Relaxed point defects in Cd3Te2S (P3m1)

Each is one defect in a periodic cell, named by the atoms that it adds and removes. Nearby atoms may have rearranged, and its site needn't be the most stable one. Unless it was free, the lattice is the bulk crystal's, which may come from another functional.

Sb in place of one Te atom (Cd27S9SbTe17, charge +1), relaxed in r2SCAN+rVV10:
54
Lattice="-13.3451 0 0 -6.6725 -11.5572 0 -6.6725 3.8524 10.9274" pbc="T T T"
Cd -10.856 -11.433 0.022
Cd -6.495 -3.445 0.085
Te -11.173 -1.322 1.049
Te -16.157 -8.969 1.069
Te -10.119 -8.924 1.131
Te -13.202 -5.423 1.107
Te -4.498 -5.151 1.051
Te -8.749 -4.832 1.079
Te -2.265 -1.595 1.093
Te -6.601 -0.85 1.054
Sb -7.221 -9.28 1.231
Cd -15.561 -8.954 3.867
Cd -13.34 -5.154 3.934
Cd -8.866 -5.17 3.899
Cd -17.807 -5.14 3.881
Cd -15.57 -1.332 3.91
Cd -11.084 -1.257 3.867
Cd -6.67 -1.264 3.853
Cd -20.007 -9.027 3.978
Cd -10.956 -9.012 3.95
S -13.296 -2.581 4.45
S -6.614 1.363 4.414
S -20.003 -6.447 4.539
S -15.568 -6.411 4.512
S -11.085 -6.437 4.517
S -17.837 -2.581 4.514
S -8.877 -2.569 4.487
S -11.089 1.283 4.576
S -15.533 1.164 4.684
Cd -6.681 1.309 6.946
Cd -15.556 -6.466 7.042
Cd -8.903 -2.576 7.012
Cd -17.829 -2.508 7.04
Cd -13.237 -2.539 6.96
Cd -20.026 -6.497 7.061
Cd -11.13 -6.417 7.05
Cd -11.104 1.282 7.114
Cd -15.521 1.198 7.201
Te -15.534 -3.812 7.925
Te -22.264 -7.737 8.118
Te -13.342 -7.732 8.121
Te -20.019 -3.909 8.092
Te -17.85 0.012 8.139
Te -8.845 -0.029 8.113
Te -17.77 -7.693 8.165
Te -11.122 -3.872 8.18
Te -13.278 -0.042 8.233
Cd -15.074 -3.256 10.559
Cd -20.827 -3.772 10.703
Cd -22.355 -7.65 10.891
Cd -11.859 -3.776 10.912
Cd -22.12 -0.28 10.907
Cd -17.818 -0.04 10.911
Cd -6.805 3.681 10.908

Sb in place of one Te atom (Cd72S24SbTe47, charge -1), relaxed in r2SCAN+rVV10:
144
Lattice="6.6725 11.5572 -10.9274 6.6725 11.5572 10.9274 13.3451 -7.7048 -10.9274" pbc="T T T"
Cd 20.019 6.423 -18.086
Cd 17.783 2.585 -17.98
Cd 15.577 6.403 -17.98
S 17.767 5.121 -17.311
Cd 15.561 1.277 -14.795
Cd 13.344 5.132 -14.796
Cd 17.787 5.132 -14.797
Cd 15.576 8.985 -14.807
Cd 20.016 8.996 -14.796
Te 15.564 3.848 -13.714
Te 20.017 3.856 -13.722
Te 13.346 7.707 -13.73
Te 17.794 7.705 -13.718
Te 22.237 7.704 -13.721
Cd 13.342 -7.62 -10.908
Cd 15.499 -3.904 -10.898
Cd 13.345 -0.046 -10.905
Cd 17.792 0.01 -10.933
Cd 11.127 3.839 -10.923
Cd 15.559 3.838 -10.913
Cd 20.016 3.856 -10.925
Cd 8.907 7.7 -10.929
Cd 13.345 7.705 -10.926
Cd 17.792 7.7 -10.917
Cd 24.455 11.549 -10.931
Cd 11.095 11.572 -10.901
Cd 15.567 11.55 -10.926
Cd 20.018 11.564 -10.913
Sb 13.345 -5.137 -9.874
Te 11.093 -1.288 -9.87
Te 15.597 -1.287 -9.87
Te 13.341 2.543 -9.856
Te 8.888 2.578 -9.858
Te 17.799 2.577 -9.852
Te 11.129 6.409 -9.859
Te 15.567 6.415 -9.856
Te 8.884 10.255 -9.874
Te 13.338 10.275 -9.865
Te 17.794 10.271 -9.852
Te 22.235 10.263 -9.854
Te 15.588 14.123 -9.862
Te 20.034 14.134 -9.854
Te 24.484 14.102 -9.868
Te 20.017 6.42 -9.847
Cd 11.14 -1.283 -7.054
Cd 15.551 -1.281 -7.055
Cd 8.906 10.292 -7.059
Cd 11.111 14.108 -7.057
Cd 8.896 2.573 -7.035
Cd 13.347 2.57 -7.036
Cd 17.795 2.571 -7.029
Cd 6.677 6.439 -7.044
Cd 11.128 6.424 -7.037
Cd 15.574 6.42 -7.032
Cd 20.019 6.419 -7.022
Cd 13.344 10.273 -7.043
Cd 17.796 10.267 -7.028
Cd 22.239 10.271 -7.031
Cd 15.571 14.118 -7.038
Cd 20.017 14.122 -7.034
S 8.903 -2.572 -6.408
S 13.346 -2.538 -6.384
S 6.673 1.282 -6.402
S 11.119 1.295 -6.402
S 15.572 1.294 -6.401
S 8.9 5.144 -6.41
S 13.35 5.137 -6.4
S 17.794 5.137 -6.402
S 6.675 8.998 -6.414
S 11.126 8.986 -6.41
S 15.566 8.989 -6.418
S 20.018 8.986 -6.4
S 8.924 12.827 -6.386
S 13.352 12.836 -6.408
S 17.794 12.835 -6.398
S 22.235 12.834 -6.401
S 15.565 16.686 -6.409
S 20.007 16.689 -6.4
Cd 6.659 1.28 -3.866
Cd 11.124 1.283 -3.871
Cd 15.571 1.296 -3.868
Cd 4.444 5.137 -3.887
Cd 8.899 5.141 -3.876
Cd 13.36 5.133 -3.865
Cd 17.813 5.148 -3.861
Cd 6.668 8.999 -3.887
Cd 11.12 8.991 -3.879
Cd 15.575 8.984 -3.884
Cd 20.016 8.961 -3.858
Cd 8.9 12.839 -3.871
Cd 13.341 12.837 -3.878
Cd 17.803 12.827 -3.863
Cd 11.109 16.688 -3.886
Cd 15.567 16.689 -3.875
Te 4.435 0.007 -2.79
Te 8.895 0 -2.803
Te 13.349 0.009 -2.786
Te 2.243 3.863 -2.801
Te 6.676 3.858 -2.811
Te 11.124 3.858 -2.802
Te 15.582 3.861 -2.787
Te 4.454 7.71 -2.81
Te 8.892 7.714 -2.807
Te 13.342 7.71 -2.808
Te 17.777 7.713 -2.798
Te 20.02 11.542 -2.79
Te 11.122 11.556 -2.789
Te 15.564 11.557 -2.806
Te 13.338 15.409 -2.807
Te 17.79 15.404 -2.8
Te 11.119 19.254 -2.808
Te 15.567 19.258 -2.808
Cd 6.69 3.849 -0.005
Cd 11.137 3.852 0.002
Cd 15.604 3.867 0.026
Cd 8.889 7.707 -0.005
Cd 13.33 7.701 -0.004
Cd 17.861 7.654 0.03
Cd 11.12 11.556 0.009
Cd 15.565 11.565 -0.002
Cd 8.892 15.403 0.005
Cd 13.338 15.413 -0.003
Te 4.47 2.591 1.055
Te 6.673 6.423 1.06
Te 11.106 6.422 1.07
Te 15.549 6.443 1.06
Te 8.894 10.274 1.071
Te 13.342 10.274 1.07
Te 11.12 14.126 1.075
Te 13.346 17.979 1.061
Cd 6.66 6.406 3.882
Cd 11.118 6.418 3.893
Cd 8.894 10.274 3.895
Cd 13.356 10.267 3.893
Cd 11.12 14.127 3.898
S 4.442 5.129 4.513
S 6.673 8.975 4.505
S 11.121 8.988 4.524
S 8.9 12.839 4.525
S 11.131 16.7 4.506
Cd 6.668 8.985 7.039
Cd 11.118 8.999 7.061
Cd 8.874 12.854 7.068
Te 6.67 11.535 8.12

Sb in place of one Te atom (Cd72S24SbTe47, atomic moments summing to 0.6 μB), relaxed in r2SCAN+rVV10:
144
Lattice="6.6725 11.5572 -10.9274 6.6725 11.5572 10.9274 13.3451 -7.7048 -10.9274" pbc="T T T"
Cd 17.788 2.573 -17.975
Cd 15.589 6.409 -17.964
Cd 20.012 6.419 -18.001
S 17.779 5.115 -17.299
Cd 15.559 1.289 -14.797
Cd 13.35 5.14 -14.8
Cd 17.789 5.131 -14.78
Cd 15.573 8.988 -14.802
Cd 20.014 8.997 -14.781
Te 17.793 0.006 -13.736
Te 15.561 3.851 -13.712
Te 13.345 7.709 -13.73
Te 17.791 7.706 -13.718
Cd 15.431 -3.791 -11.004
Cd 13.369 -7.66 -10.9
Cd 13.356 0.019 -10.912
Cd 11.126 3.846 -10.931
Cd 15.57 3.862 -10.911
Cd 8.903 7.659 -10.938
Cd 13.339 7.718 -10.929
Cd 17.798 7.713 -10.916
Cd 11.087 11.563 -10.913
Cd 15.566 11.558 -10.93
Cd 20.025 11.58 -10.91
Te 15.583 -1.267 -9.85
Te 8.896 2.579 -9.857
Te 17.791 2.563 -9.852
Te 11.133 6.41 -9.853
Te 15.565 6.436 -9.856
Te 20.014 6.411 -9.852
Te 8.892 10.219 -9.859
Te 13.328 10.291 -9.866
Te 17.794 10.29 -9.858
Te 22.237 10.263 -9.859
Te 15.515 14.133 -9.861
Te 24.483 14.097 -9.867
Te 20.013 14.155 -9.855
Sb 13.334 -5.173 -9.824
Te 11.113 -1.231 -9.848
Te 13.349 2.584 -9.843
Cd 11.134 -1.283 -7.02
Cd 15.555 -1.285 -7.02
Cd 8.897 2.569 -7.033
Cd 13.345 2.569 -7.023
Cd 17.791 2.567 -7.03
Cd 6.675 6.43 -7.045
Cd 11.122 6.418 -7.03
Cd 15.567 6.417 -7.035
Cd 20.017 6.417 -7.03
Cd 8.902 10.277 -7.042
Cd 13.338 10.271 -7.044
Cd 17.79 10.275 -7.037
Cd 22.242 10.277 -7.039
Cd 11.099 14.109 -7.038
Cd 15.567 14.124 -7.036
Cd 20.02 14.127 -7.03
S 8.904 -2.573 -6.407
S 13.346 -2.545 -6.376
S 6.674 1.282 -6.408
S 11.12 1.292 -6.401
S 15.57 1.288 -6.4
S 8.894 5.137 -6.406
S 13.345 5.137 -6.398
S 17.791 5.135 -6.408
S 6.672 8.988 -6.414
S 11.127 8.983 -6.402
S 15.563 8.992 -6.422
S 20.015 8.994 -6.43
S 8.908 12.822 -6.378
S 13.338 12.843 -6.422
S 17.792 12.846 -6.405
S 22.235 12.84 -6.403
S 15.575 16.694 -6.415
S 20.026 16.699 -6.409
Cd 6.662 1.274 -3.874
Cd 11.123 1.281 -3.868
Cd 15.567 1.291 -3.865
Cd 8.893 5.136 -3.872
Cd 13.345 5.132 -3.863
Cd 17.806 5.117 -3.869
Cd 4.468 5.152 -3.896
Cd 6.674 8.997 -3.885
Cd 11.12 8.988 -3.869
Cd 15.547 8.996 -3.891
Cd 20.005 8.989 -3.898
Cd 8.9 12.832 -3.858
Cd 13.332 12.844 -3.886
Cd 17.802 12.838 -3.868
Cd 11.111 16.682 -3.883
Cd 15.57 16.688 -3.878
Te 2.228 3.858 -2.858
Te 4.437 0.004 -2.793
Te 8.893 0.001 -2.805
Te 13.346 0.01 -2.785
Te 6.664 3.846 -2.803
Te 11.113 3.852 -2.797
Te 15.57 3.858 -2.789
Te 8.893 7.704 -2.802
Te 13.347 7.702 -2.79
Te 17.781 7.709 -2.838
Te 20.019 11.548 -2.792
Te 6.672 11.553 -2.789
Te 11.128 11.552 -2.787
Te 15.562 11.563 -2.815
Te 8.894 15.405 -2.795
Te 13.343 15.409 -2.809
Te 17.798 15.411 -2.806
Te 11.118 19.251 -2.814
Te 15.57 19.255 -2.81
Cd 6.583 3.826 0.001
Cd 11.084 3.848 0.007
Cd 15.593 3.855 0.02
Cd 4.475 7.707 -0.009
Cd 8.932 7.684 0.002
Cd 13.436 7.679 0.015
Cd 17.94 7.796 -0.049
Cd 6.673 11.545 0.009
Cd 11.132 11.538 0.015
Cd 15.549 11.575 -0.015
Cd 8.896 15.393 0.007
Cd 13.339 15.396 -0.007
Cd 11.118 19.235 -0.01
Te 4.314 2.589 1.059
Te 6.687 6.401 1.059
Te 11.176 6.422 1.07
Te 15.707 6.442 1.06
Te 8.9 10.255 1.069
Te 13.361 10.254 1.076
Te 11.123 14.112 1.075
Te 13.342 17.959 1.064
Cd 6.666 6.408 3.886
Cd 11.127 6.424 3.897
Cd 8.898 10.272 3.891
Cd 13.356 10.268 3.9
Cd 11.122 14.123 3.896
S 4.445 5.129 4.511
S 6.673 8.977 4.5
S 11.124 8.992 4.523
S 8.898 12.838 4.518
S 11.124 16.698 4.502
Cd 6.669 8.967 7.031
Cd 11.12 8.995 7.06
Cd 8.872 12.817 7.056
Te 6.667 11.522 8.129

One Cd vacancy (Cd35S12Te24), relaxed in r2SCAN+rVV10:
71
Lattice="0 0 10.9274 13.3451 7.7048 0 -13.3451 7.7048 0" pbc="T T T"
Cd -2.099 3.734 0.032
Cd 2.099 3.734 0.032
Cd -9.061 7.655 0.032
Cd -4.448 7.705 0.011
Cd 4.448 7.705 0.011
Cd 9.061 7.655 0.032
Cd -2.185 11.725 0.032
Cd 2.185 11.725 0.032
Te 0 2.174 0.974
Te -6.733 6.444 1.044
Te -2.215 6.357 1.044
Te 2.215 6.357 1.044
Te 6.733 6.444 1.044
Te -11.462 6.618 0.974
Te 11.462 6.618 0.974
Te -4.398 10.313 1.044
Te 4.398 10.313 1.044
Te -4.441 2.564 1.061
Te 4.441 2.564 1.061
Te 0 10.282 1.061
Cd 0 2.563 3.762
Cd -11.126 6.423 3.762
Cd 11.126 6.423 3.762
Cd -4.419 2.552 3.9
Cd 4.419 2.552 3.9
Cd -6.675 6.412 3.884
Cd -2.216 6.423 3.884
Cd 2.216 6.423 3.884
Cd 6.675 6.412 3.884
Cd -4.455 10.279 3.884
Cd 0 10.307 3.9
Cd 4.455 10.279 3.884
S -2.214 1.278 4.532
S 2.214 1.278 4.532
S -8.908 5.143 4.504
S -4.446 5.138 4.522
S 0 5.123 4.504
S 4.446 5.138 4.522
S 8.908 5.143 4.504
S -6.673 8.986 4.522
S -2.227 8.991 4.522
S 2.227 8.991 4.522
S 6.673 8.986 4.522
S 0 12.853 4.532
Cd 0 5.085 7.044
Cd -8.942 5.163 7.044
Cd 8.942 5.163 7.044
Cd -2.049 1.183 7.053
Cd 2.049 1.183 7.053
Cd -4.427 5.119 7.058
Cd 4.427 5.119 7.058
Cd -6.698 8.979 7.058
Cd -2.22 9.016 7.058
Cd 2.22 9.016 7.058
Cd 6.698 8.979 7.058
Cd 0 13.044 7.053
Te -2.219 3.796 8.135
Te 2.219 3.796 8.135
Te -6.692 3.864 8.107
Te 6.692 3.864 8.107
Te -8.948 7.728 8.135
Te -4.448 7.705 8.127
Te 0 7.682 8.107
Te 4.448 7.705 8.127
Te 8.948 7.728 8.135
Te -2.178 11.59 8.135
Te 2.178 11.59 8.135
Te 0 0 8.488
Cd -6.672 3.852 10.916
Cd 6.672 3.852 10.916
Cd 0 7.705 10.916
